Relaxed crystal structures

NaVN2 (R-3m), relaxed in r2SCAN+rVV10:
{"group": "R-3m", "cell": {"a": 2.896, "c": 16.652}, "sites": [["Na", "3a", 0, 0, 0], ["V", "3b", 0, 0, 0.5], ["N", "6c", 0, 0, 0.23]]}

NaSn2N3 (Cmc21), relaxed in r2SCAN+rVV10:
{"group": "Cmc2_1", "cell": {"a": 10.725, "b": 6.221, "c": 5.577}, "sites": [["Na", "4a", 0, 0.338, 0.98], ["Sn", "8b", 0.1649, 0.8363, 0.0015], ["N", "8b", 0.1932, 0.8561, 0.3691], ["N", "4a", 0, 0.7116, 0.9071]]}

NaPaN2 (R-3m), relaxed in r2SCAN+rVV10:
{"group": "R-3m", "cell": {"a": 3.568, "c": 16.701}, "sites": [["Na", "3a", 0, 0, 0], ["Pa", "3b", 0, 0, 0.5], ["N", "6c", 0, 0, 0.2286]]}

NaNbN2 (Fd-3m), relaxed in r2SCAN+rVV10:
{"group": "Fd-3m", "origin": 2, "cell": {"a": 8.999}, "sites": [["Na", "16c", 0, 0, 0], ["Nb", "16d", 0.5, 0.5, 0.5], ["N", "32e", 0.2658, 0.2658, 0.2658]]}

NaNbN2 (Cm), relaxed in r2SCAN+rVV10:
{"group": "Cm", "cell": {"a": 5.456, "b": 3.121, "c": 5.909, "beta": 108.29}, "sites": [["Na", "2a", 0.5, 0, 0.5], ["Nb", "2a", 0.0325, 0, -0.0003], ["N", "2a", 0.7236, 0, 0.1968], ["N", "2a", 0.2652, 0, 0.8033]]}
